Relaxed structures: amorphous Hf53Si24Nb23 oxide

A learned potential made each cell by melting and quenching, and DFT then relaxed it at 0 K.

A cell of the glass, with its volume free (Hf17Nb8O70Si8), relaxed in r2SCAN+rVV10:
103
Lattice="11.1146 0 0 0 11.1146 0 0 0 11.1146" pbc="T T T"
Nb 4.835 1.968 0.148
Si 3.417 4.873 0.146
O 9.698 8.108 0.075
Si 10.902 0.985 0.244
O 9.442 1.755 0.218
O 1.035 2.081 0.271
O 4.663 3.788 0.499
Hf 10.326 6.355 0.593
O 5.919 9.203 0.571
O 3.869 6.312 0.669
O 10.663 4.16 0.922
O 6.251 1.046 1.077
O 2.222 4.292 1.112
Si 0.915 3.389 1.25
O 8.575 5.456 1.156
O 3.489 1.355 1.267
Hf 8.702 3.437 1.379
Hf 5.511 7.246 1.361
O 0.108 0.102 1.545
Hf 4.707 10.429 1.46
O 7.559 7.741 1.721
O 2.796 10.112 2.04
Hf 1.786 0.679 2.488
O 6.953 3.052 2.469
O 6.197 5.755 2.516
O 10.527 6.602 2.613
O 0.714 2.658 2.728
O 4.596 8.528 2.654
O 9.023 1.711 2.885
Nb 7.159 0.998 2.969
Hf 8.242 6.335 3.06
O 5.22 0.203 3.19
O 9.246 4.332 3.356
O 7.811 10.371 3.424
O 1.557 7.68 3.64
O 4.369 2.884 3.719
Hf 5.844 4.211 3.766
O 1.395 5.058 3.799
Si 0.558 6.43 3.794
Hf 3.019 8.951 3.815
O 1.336 10.386 4.072
O 2.474 1.515 4.187
Hf 10.17 2.863 4.173
O 8.393 7.903 4.255
Si 8.351 9.428 4.637
O 6.74 1.339 4.718
Hf 2.555 3.607 4.715
O 4.196 5.201 4.678
O 7.294 5.511 4.715
Hf 4.427 1.145 4.978
O 9.854 9.97 4.981
O 10.777 6.528 5.156
O 3.738 10.298 5.308
O 3.586 7.798 5.471
O 0.568 3.207 5.56
O 6.4 3.477 5.656
Nb 0.435 10.212 5.696
O 9.193 2.2 5.792
O 7.614 9.644 6.126
O 3.567 2.61 6.205
Nb 3.886 6.073 6.363
O 6.009 6.839 6.547
O 0.375 0.638 6.612
Nb 6.948 5.139 6.578
Si 10.108 6.5 6.603
Hf 7.375 1.846 6.717
O 2.466 4.913 6.652
O 1.428 9.045 6.733
O 5.461 0.957 6.795
O 9.04 5.258 6.772
O 9.42 7.927 6.922
Hf 3.438 9.175 7.043
Hf 11.103 2.486 7.347
O 4.955 4.83 7.43
Si 8.443 9.091 7.448
O 0.182 6.368 7.716
O 7.216 3.496 7.826
O 3.841 7.335 7.99
O 9.315 10.342 8.018
O 3.315 11.017 7.953
Hf 3.412 3.433 8.102
O 5.277 9.406 8.163
O 1.673 2.559 8.258
O 9.212 2.178 8.407
O 7.252 5.739 8.499
Nb 5.03 0.16 8.585
O 7.101 0.724 8.578
Hf 5.877 7.323 8.588
O 10.665 4.066 8.737
O 7.594 8.512 8.713
Nb 8.565 4.212 9.023
Si 11.047 5.628 9.118
O 4.634 2.2 9.289
Nb 8.914 0.45 9.456
O 3.168 4.653 9.694
O 9.491 5.87 9.706
O 10.821 0.267 9.904
O 0.776 6.059 10.395
O 4.647 0.024 10.497
O 6.273 7.084 10.517
O 7.867 3.62 10.567
O 8.15 10.52 10.738
Hf 7.801 8.538 10.976

A cell of the glass, with its volume free (Hf17Nb8O68Si7), relaxed in r2SCAN+rVV10:
100
Lattice="10.9203 0 0 0 10.9203 0 0 0 10.9203" pbc="T T T"
O 3.142 4.45 0.081
O 5.351 10.589 0.216
O 5.088 6.663 0.321
O 4.943 2.096 0.43
O 2.185 6.763 0.596
O 7.569 2.738 0.706
O 2.268 1.553 0.827
O 0.725 4.481 0.796
O 6.933 8.411 0.832
Hf 4.884 8.647 0.834
Hf 9.9 5.607 0.945
O 7.888 0.027 1.114
O 7.85 5.596 1.085
O 3.104 9.703 1.149
O 0.363 9.11 1.225
Hf 3.925 0.613 1.515
Hf 3.668 5.767 1.648
Hf 0.623 2.53 1.654
O 5.264 4.393 1.726
Nb 7.048 4.04 1.858
O 8.995 9.145 2.147
O 10.499 6.868 2.261
O 9.756 4.064 2.449
Si 10.437 8.465 2.445
O 4.2 7.568 2.486
O 5.964 1.05 2.633
O 5.45 9.646 2.749
O 10.53 1.303 2.839
Nb 7.373 10.218 2.838
O 1.864 2.922 3.21
O 2.725 5.451 3.362
O 3.332 0.633 3.469
O 7.268 3.409 3.594
O 8.104 0.507 4.034
Si 9.79 4.537 4.018
O 5.986 6.567 4.049
O 10.764 8.717 4.021
Nb 5.183 8.195 4.082
O 7.331 8.728 4.09
Nb 6.102 1.978 4.27
O 4.56 2.884 4.332
O 8.706 5.673 4.273
O 0.296 5.119 4.477
Nb 2.64 1.931 4.587
Hf 10.086 0.969 4.713
Si 1.895 5.171 4.682
O 3.456 8.454 4.907
O 9.492 3.173 4.987
O 1.059 1.196 5.251
Hf 7.653 6.979 5.285
O 5.749 0.683 5.6
O 2.266 3.844 5.56
Si 10.59 8.682 5.642
O 2.29 6.247 5.862
O 10.128 10.193 5.989
Si 2.578 7.831 6.102
O 5.938 8.287 6.068
O 6.919 2.86 6.254
O 9.537 7.616 6.348
O 1.128 8.503 6.303
Si 8.565 2.906 6.378
O 6.78 5.738 6.443
O 9.067 1.404 6.573
O 3.403 1.935 6.567
O 7.794 9.915 7.202
Hf 5.242 1.565 7.322
Hf 2.909 3.774 7.481
O 3.413 8.031 7.453
O 8.824 3.898 7.583
O 4.88 3.83 7.81
Nb 6.266 9.122 7.754
Hf 6.948 4.586 7.955
Hf 9.493 10.864 7.997
O 5.204 10.61 8.101
O 0.278 1.056 8.234
O 5.567 7.19 8.606
O 1.378 4.02 8.748
O 8.108 6.191 8.706
O 3.236 5.762 8.794
Si 3.95 7.24 8.757
Hf 9.888 7.157 8.82
O 6.267 2.175 9.015
O 3.203 2.32 9.073
O 9.963 9.191 9.091
O 1.022 7.287 9.338
O 7.273 8.688 9.409
O 8.326 0.268 9.614
Nb 1.423 1.405 9.656
O 1.739 10.522 9.829
O 6.266 4.781 9.892
O 10.443 5.456 9.875
O 3.675 8.326 9.955
Hf 4.663 3.533 10.074
Nb 1.521 5.405 10.083
Hf 6.94 6.76 10.359
Hf 6.72 1.122 10.71
O 0.005 1.956 10.721
O 9.176 7.388 10.751
Hf 1.788 8.762 10.778
Hf 8.596 9.409 10.848

A cell of the glass, with its volume free (Hf17Nb6O65Si8), relaxed in r2SCAN+rVV10:
96
Lattice="10.926 0 0 0 10.926 0 0 0 10.926" pbc="T T T"
O 8.252 6.671 0.018
Hf 10.576 3.611 0.136
O 2.097 0.415 0.16
O 3.954 9.517 0.181
O 1.516 2.772 0.414
O 4.535 3.6 0.448
O 8.161 9.818 0.36
O 7.338 2.252 0.504
O 1.425 7.941 0.603
O 6.032 8.243 0.922
Nb 8.059 8.069 1.131
Si 1.883 1.485 1.404
O 2.86 5.423 1.403
O 9.874 8.268 1.526
Si 0.442 7.972 1.926
Hf 5.042 9.784 1.92
O 6.169 0.421 1.961
Si 6.824 1.917 2.045
O 10.092 3.394 1.974
O 0.686 0.839 2.291
O 3.072 2.037 2.316
Hf 4.051 3.79 2.307
O 5.81 2.966 2.697
O 0.531 6.558 2.677
O 5.046 5.699 2.8
O 0.991 9.174 2.832
O 8.165 1.919 2.946
O 7.665 7.457 2.966
O 3.46 10.36 2.963
Si 9.42 2.875 3.347
Si 0.008 0.458 3.716
O 3.053 7.623 3.68
O 9.738 10.278 3.656
Nb 6.086 6.728 3.801
O 5.543 8.799 3.842
O 2.453 4.362 3.892
Nb 2.429 9.329 4.075
O 9.117 4.186 4.182
O 10.381 1.899 4.254
Hf 1.607 6.268 4.289
O 6.901 5.16 4.745
O 1.125 10.866 4.835
Hf 8.829 9.469 5.194
O 4.442 3.457 5.299
Si 2.981 4.125 5.423
O 1.234 7.959 5.429
O 0.124 5.604 5.597
O 5.342 6.93 5.567
O 9.081 7.375 5.559
Hf 8.906 5.352 5.728
O 8.42 0.394 5.755
O 3.027 5.72 5.873
O 3.243 9.761 5.854
Hf 5.082 8.813 5.972
Nb 6.058 4.145 6.229
O 1.86 3.501 6.434
O 7.057 2.697 6.516
O 7.008 9.225 6.518
O 10.311 9.442 6.463
O 9.725 3.462 6.742
Hf 10.855 7.448 6.926
Hf 1.233 10.294 6.916
Hf 9.008 1.552 7.141
O 7.363 5.292 7.17
Nb 0.394 4.364 7.396
O 4.718 4.714 7.599
O 0.084 0.966 7.669
O 4.431 8.061 7.722
O 9.809 5.775 7.765
O 1.367 6.057 7.831
Hf 3.415 6.309 7.833
O 1.139 8.647 8.117
Si 7.555 9.2 8.106
O 8.655 10.38 8.281
O 8.259 7.781 8.407
O 2.314 10.803 8.559
O 3.196 2.303 8.946
O 8.208 1.715 9.037
O 0.569 3.464 8.985
O 6.28 9.513 9.039
Hf 7.799 5.9 9.075
O 6.479 3.685 9.265
Hf 1.44 1.558 9.416
Hf 4.446 3.659 9.471
O 3.083 5.133 9.534
O 5.922 6.455 9.518
O 3.068 7.549 9.708
Hf 5.089 8.223 9.919
Si 7.668 2.909 9.996
O 8.777 4.128 10.077
Hf 1.974 9.434 10.052
Hf 9.317 10.919 10.125
O 0.046 9.946 10.165
O 10.361 1.659 10.478
O 0.387 5.48 10.773
Nb 2.091 6.121 10.898

A cell of the glass, with its volume free (Hf17Nb8O70Si8), relaxed in r2SCAN+rVV10:
103
Lattice="11.1722 0 0 0 11.1722 0 0 0 11.1722" pbc="T T T"
O 7.34 9.675 0.178
O 6.902 4.049 0.302
O 9.622 5.056 0.293
Hf 4.82 0.972 0.471
O 9.692 7.561 0.495
O 3.73 10.438 0.545
O 7.006 6.641 0.618
O 0.416 9.371 0.613
O 0.368 3.499 0.742
Si 6.021 5.347 0.664
O 6.713 1.179 1.149
O 3.878 2.637 1.167
O 9.048 2.635 1.206
Si 10.05 3.892 1.315
O 2.965 6.609 1.293
Nb 2.054 2.542 1.355
Hf 7.902 8.228 1.354
Si 10.827 8.221 1.48
O 1.73 0.909 2.078
O 5.403 5.183 2.184
O 0.488 7.082 2.286
Hf 3.045 10.501 2.403
O 9.726 8.967 2.461
O 4.58 0.608 2.601
O 4.148 8.711 2.72
O 1.814 3.821 2.797
O 10.188 4.285 2.924
O 6.8 8.218 2.933
Hf 2.407 7.48 2.997
O 1.442 9.313 3.071
Si 5.405 8.301 3.699
O 5.621 2.938 3.916
Nb 5.488 4.749 4.018
Nb 0.718 4.777 3.984
Hf 10.849 9.642 4.166
O 10.191 0.261 4.348
O 5.019 6.843 4.347
O 2.038 6.044 4.363
Hf 4.537 1.328 4.51
O 7.239 5.142 4.486
O 3.273 10.797 4.54
O 8.644 2.336 4.555
O 5.679 9.423 4.845
Hf 8.882 4.219 4.925
O 10.26 5.772 4.976
O 3.027 8.19 4.985
O 3.068 2.372 5.061
O 9.792 8.339 5.139
Si 9.061 0.954 5.272
O 0.81 3.749 5.438
O 7.78 11.105 5.356
O 4.173 4.747 5.458
O 0.845 9.669 5.801
Si 10.07 7.045 6.04
Hf 3.756 6.695 6.124
Nb 2.635 9.849 6.096
O 5.514 0.965 6.254
Nb 6.364 10.336 6.356
Hf 2.627 3.493 6.626
O 9.554 1.187 6.79
O 8.731 4.033 6.848
O 8.621 6.766 6.801
O 2.381 0.289 7.002
O 0.197 7.1 6.957
O 5.513 6.84 7.204
O 7.474 9.031 7.245
O 4.571 9.796 7.157
O 2.539 5.469 7.272
O 6.135 3.71 7.505
O 2.785 8.15 7.518
Nb 7.169 7.25 7.944
O 3.746 2.453 7.963
Si 7.636 4 8.034
O 1.308 2.82 8.067
O 6.819 0.038 8.246
Hf 5.631 1.858 8.259
Hf 1.462 6.734 8.512
Hf 2.329 1.011 8.844
Hf 9.588 1.178 8.752
O 7.803 2.611 8.911
O 11.014 5.344 8.943
O 7.815 5.427 8.89
O 9.506 10.09 8.992
Hf 3.994 9.285 9.06
O 0.28 0.546 9.234
O 5.967 8.729 9.265
O 2.095 10.043 9.331
O 4.255 0.264 9.381
O 0.027 7.777 9.549
O 8.281 7.874 9.461
Nb 7.644 9.9 9.498
O 10.116 2.791 9.746
Hf 0.666 3.671 9.759
O 3.163 7.525 9.914
Hf 0.222 9.751 9.865
Hf 9.599 6.34 9.966
O 5.729 2.12 10.24
O 2.096 5.319 10.192
O 8.28 0.596 10.267
O 2.043 2.208 10.568
O 4.75 5.557 10.834
Si 3.265 6.232 10.926
Nb 7.605 2.263 11.153

A cell of the glass, with its volume free (Hf17Nb8O68Si7), relaxed in r2SCAN+rVV10:
100
Lattice="11.0534 0 0 0 11.0534 0 0 0 11.0534" pbc="T T T"
O 4.878 8.359 0.156
O 3.648 1.886 0.388
O 0.884 8.857 0.404
O 0.728 5.407 0.636
O 1.327 0.144 0.751
O 9.291 0.416 0.751
O 9.514 8.932 0.96
Hf 10.925 7.187 1.057
Nb 0.12 3.77 1.3
O 7.281 7.801 1.295
Nb 1.897 9.862 1.964
Nb 3.509 2.606 2.077
O 1.631 3.065 2.061
O 3.936 4.38 2.137
Hf 5.47 8.234 2.089
Si 9.014 1.091 2.185
O 3.774 9.594 2.165
O 7.781 2.097 2.328
O 1.637 7.696 2.424
O 6.45 9.974 2.406
O 10.329 2.004 2.502
O 5.194 1.935 2.836
O 10.404 4.56 2.767
Hf 8.453 8.885 2.779
O 10.075 7.403 2.893
O 2.844 0.721 3.081
O 4.257 6.913 3.136
O 8.821 10.868 3.235
O 0.696 9.976 3.328
Hf 4.964 11.046 3.388
Si 2.726 7.226 3.572
O 6.999 7.709 3.803
O 5.786 4.461 3.925
Hf 6.887 2.698 4.015
Nb 4.019 4.78 4.146
O 2.276 5.806 4.16
O 3.251 3.092 4.25
Hf 10.126 3.157 4.26
Hf 0.149 8.196 4.353
O 5.034 9.198 4.386
O 8.255 4.154 4.524
O 2.433 8.444 4.628
O 6.446 0.685 4.746
O 9.556 9.126 4.726
O 8.798 1.812 4.976
Hf 2.328 1.36 5.055
O 0.623 2.216 5.071
Si 6.291 8.404 5.093
O 4.055 0.141 5.268
Hf 8.592 10.914 5.496
O 7.286 9.355 5.864
O 10.209 4.368 5.973
O 0.37 7.029 6.014
O 6.507 2.888 6.084
O 5.208 7.669 6.101
O 4.259 5.11 6.166
Hf 3.687 9.321 6.167
O 1.761 10.797 6.448
O 3.615 2.155 6.521
Hf 8.072 4.16 6.549
Hf 5.498 1.098 6.625
O 10.118 0.019 6.844
O 6.891 5.708 6.927
O 1.869 4.385 7.1
O 7.416 0.506 7.229
O 2.597 8.045 7.253
Si 1.05 7.643 7.386
Nb 0.049 4.918 7.522
Nb 5.216 6.195 7.488
Si 0.47 10.572 7.483
O 4.816 10.311 7.572
O 0.236 8.983 7.717
Nb 3.441 3.597 7.775
O 9.261 5.309 8.109
O 5.26 2.447 8.375
O 7.813 3.301 8.464
O 10.935 3.312 8.497
O 0.736 6.473 8.469
O 4.737 7.712 8.597
O 4.427 4.982 8.702
O 0.838 0.015 9.032
Hf 8.016 0.128 9.04
O 2.551 2.623 9.012
Si 6.509 2.775 9.395
O 9.663 1.196 9.455
O 7.174 6.7 9.51
O 9.263 9.561 9.531
Nb 4.871 9.266 9.59
O 6.747 9.649 9.742
Si 10.393 2.574 9.822
Hf 8.225 5.04 9.846
O 6.855 1.333 10.039
O 3.504 10.495 9.95
Hf 2.32 1.05 10.203
O 6.565 4.013 10.431
Hf 8.08 8.114 10.533
O 0.605 2.283 10.797
O 9.622 3.663 10.803
Hf 10.59 10.396 10.797
O 9.404 6.534 10.878

A cell of the glass, with its volume free (Hf17Nb6O65Si8), relaxed in r2SCAN+rVV10:
96
Lattice="10.6554 0 0 0 10.6554 0 0 0 10.6554" pbc="T T T"
O 3.025 0.676 0.057
O 5.953 1.954 0.249
O 2.621 6.418 0.187
O 8.209 0.249 0.321
O 1.55 3.487 0.324
O 0.815 10.108 0.287
O 8.749 4.718 0.402
Si 7.173 9.607 0.501
O 0.15 7.316 0.624
O 4.058 4.431 0.92
Hf 1.156 1.449 1.023
O 9.898 2.292 1.21
Hf 8.903 6.713 1.173
O 7.891 8.383 1.193
Hf 4.436 0.989 1.459
Si 2.691 3.784 1.451
O 6.096 10.355 1.459
Si 9.282 3.766 1.613
Hf 7.523 1.502 1.842
Nb 3.555 6.273 1.785
Hf 0.964 8.84 1.837
O 5.426 6.571 1.918
O 2.903 8.181 1.856
O 2.811 2.275 2.058
O 7.932 3.333 2.371
O 10.224 4.83 2.384
O 0.596 0.308 2.635
O 2.233 4.904 2.559
O 7.857 6.284 2.82
O 3.752 10.537 2.846
O 5.793 1.819 2.919
O 9.904 8.761 2.857
O 8.493 0.569 3.301
Si 6.377 6.715 3.28
O 5.936 8.267 3.734
Hf 3.817 8.826 3.712
O 3.586 6.724 3.806
O 1.702 9.116 3.943
Nb 9.979 10.366 3.924
O 4.333 3.554 4.137
O 0.613 6.836 4.06
Nb 0.485 4.894 4.203
Si 5.581 2.593 4.335
O 0.673 2.976 4.308
O 5.937 5.662 4.496
O 7.015 3.183 4.92
Si 0.957 8.097 4.988
O 9.572 5.011 5.195
Hf 3.907 5.197 5.209
O 10.584 0.837 5.347
O 7.654 7.249 5.283
O 1.949 4.962 5.393
O 10.257 8.902 5.506
O 7.387 10.393 5.52
O 5.396 1.5 5.578
O 4.451 9.207 5.559
Si 0.937 2.087 5.661
Hf 7.664 5.126 5.68
Nb 6.618 8.735 5.689
O 2.491 1.664 5.852
O 1.993 7.931 6.187
Hf 7.368 1.727 6.529
O 4.656 3.877 6.749
O 4.062 6.328 6.944
Hf 4.006 1.746 7.081
O 0.55 2.835 7.056
O 8.123 3.555 7.134
Hf 3.605 8.34 7.243
O 5.65 8.304 7.353
O 7.954 8.545 7.354
O 8.703 0.703 7.576
O 7.405 5.896 7.57
Nb 9.794 8.945 7.601
O 0.473 10.35 7.946
O 3.532 10.508 7.86
O 10.592 7.37 7.997
O 6.041 1.68 8.139
Hf 4.329 4.893 8.448
O 3.25 2.857 8.605
O 2.309 5.235 8.623
Hf 1.267 3.457 8.79
Nb 6.773 7.503 8.786
Hf 8.387 4.658 8.948
O 2.344 8.339 8.964
O 10.444 4.88 9.061
Hf 2.028 10.328 9.198
O 6.179 4.073 9.259
O 5.256 6.576 9.267
Hf 9.459 0.719 9.354
O 9.3 9.374 9.361
Si 6.51 2.504 9.501
Hf 1.133 6.63 9.507
O 0.668 1.593 9.607
O 8.17 2.516 9.58
O 8.16 6.653 9.842
O 6.49 9.119 9.78
